Relaxed surfaces of CoOs3 (Pm-3m)

Miller indices refer to the conventional cell with roughly a = 3.7 Å. A slab's termination, or an adsorbate's site, needn't be the most stable one. Unless it was free, the lattice is the bulk crystal's, which may come from another functional.

A (111) slab (7 Co and 21 Os atoms), relaxed in r2SCAN:
28
Lattice="5.2968 0 0 2.6484 4.5871 0 0 0 27.3543" pbc="T T F"
Os 1.3 0.751 7.235
Os 3.996 0.751 7.235
Os 2.648 3.086 7.235
Co 5.297 3.058 7.329
Os 5.297 1.501 9.315
Os 3.948 3.837 9.315
Os 6.646 3.837 9.315
Co 2.648 1.529 9.391
Co 0 0 11.521
Os 3.981 2.299 11.523
Os 6.612 2.299 11.523
Os 5.297 4.577 11.523
Os 1.324 0.765 13.677
Os 3.973 0.765 13.677
Os 2.648 3.058 13.677
Co 5.297 3.058 13.677
Co 2.648 1.529 15.834
Os 5.297 1.539 15.831
Os 3.981 3.817 15.831
Os 6.612 3.817 15.831
Co 0 0 17.963
Os 2.648 0.028 18.039
Os 1.349 2.279 18.039
Os 3.948 2.279 18.039
Co 5.297 3.058 20.026
Os 1.348 0.778 20.119
Os 3.949 0.778 20.119
Os 2.648 3.031 20.119

A (110) slab (12 Co and 36 Os atoms), relaxed in r2SCAN:
48
Lattice="5.2968 0 0 0 7.4907 0 0 0 30.2703" pbc="T T F"
Os 1.321 5.618 7.33
Os 3.976 5.618 7.33
Os 2.648 3.815 8.544
Os 2.648 7.421 8.544
Co 0 3.809 8.658
Co 0 7.427 8.658
Os 1.306 1.873 9.751
Os 3.991 1.873 9.751
Os 1.358 5.618 9.821
Os 3.938 5.618 9.821
Os 0 0.018 11.198
Os 0 3.728 11.198
Co 2.648 3.754 11.21
Co 2.648 7.482 11.21
Os 1.334 1.873 12.44
Os 3.963 1.873 12.44
Os 1.304 5.618 12.506
Os 3.993 5.618 12.506
Os 2.648 0 13.813
Co 0 3.746 13.813
Os 2.648 3.745 13.813
Co 0 7.49 13.813
Os 1.318 1.873 15.112
Os 3.979 1.873 15.112
Os 1.33 5.618 15.158
Os 3.966 5.618 15.158
Os 0 0 16.457
Co 2.648 0.001 16.458
Os 0 3.746 16.457
Co 2.648 3.745 16.458
Os 1.344 1.873 17.765
Os 3.953 1.873 17.765
Os 1.314 5.618 17.83
Os 3.982 5.618 17.83
Co 0 0.009 19.06
Co 0 3.737 19.06
Os 2.648 3.763 19.072
Os 2.648 7.473 19.072
Os 1.29 1.873 20.45
Os 4.007 1.873 20.45
Os 1.342 5.618 20.519
Os 3.954 5.618 20.519
Co 2.648 0.064 21.612
Co 2.648 3.681 21.612
Os 0 0.07 21.727
Os 0 3.676 21.727
Os 1.328 1.873 22.94
Os 3.969 1.873 22.94

A (221) slab (18 Co and 54 Os atoms), relaxed in r2SCAN:
72
Lattice="5.2968 0 0 0 15.8903 0 0 0 25.6161" pbc="T T F"
Os 0 14.929 7.37
Co 2.648 14.91 7.386
Os 1.346 4.734 7.882
Os 3.951 4.734 7.882
Os 1.33 12.802 7.899
Os 3.967 12.802 7.899
Os 0 2.671 8.497
Os 2.648 10.638 8.493
Co 2.648 2.672 8.589
Co 0 10.629 8.594
Os 1.342 0.466 8.988
Os 3.954 0.466 8.988
Os 1.317 8.446 9.112
Os 3.979 8.446 9.112
Os 0 6.25 9.401
Co 2.648 6.166 9.74
Co 0 14.098 9.728
Os 2.648 14.091 9.691
Os 1.303 4.015 10.277
Os 3.994 4.015 10.277
Os 1.347 11.91 10.315
Os 3.95 11.91 10.315
Os 0 9.671 10.922
Co 0 1.771 10.978
Os 2.648 1.783 10.97
Co 2.648 9.708 10.954
Os 1.318 7.478 11.519
Os 3.978 7.478 11.519
Os 1.339 15.486 11.521
Os 3.957 15.486 11.521
Co 0 5.292 12.225
Os 2.648 5.302 12.204
Co 2.648 13.25 12.206
Os 0 13.273 12.231
Os 1.324 3.09 12.808
Os 3.973 3.09 12.808
Os 1.324 11.035 12.808
Os 3.973 11.035 12.808
Os 0 0.877 13.412
Co 2.648 0.887 13.391
Co 0 8.82 13.41
Os 2.648 8.797 13.385
Os 1.309 6.583 14.095
Os 3.988 6.583 14.095
Os 1.33 14.591 14.097
Os 3.967 14.591 14.097
Os 0 4.397 14.646
Co 2.648 4.409 14.638
Co 0 12.361 14.662
Os 2.648 12.399 14.694
Os 1.345 2.164 15.339
Os 3.951 2.164 15.339
Os 1.301 10.16 15.301
Os 3.996 10.16 15.301
Co 0 0.014 15.876
Os 0 7.979 15.925
Co 2.648 7.972 15.889
Os 2.648 15.82 16.215
Os 1.331 13.624 16.504
Os 3.966 13.624 16.504
Os 1.306 5.713 16.628
Os 3.991 5.713 16.628
Co 0 3.507 17.027
Co 2.648 11.441 17.022
Os 2.648 3.508 17.119
Os 0 11.432 17.124
Os 1.303 1.446 17.734
Os 3.994 1.446 17.734
Os 1.319 9.268 17.717
Os 3.978 9.268 17.717
Os 2.648 7.141 18.247
Co 0 7.16 18.23
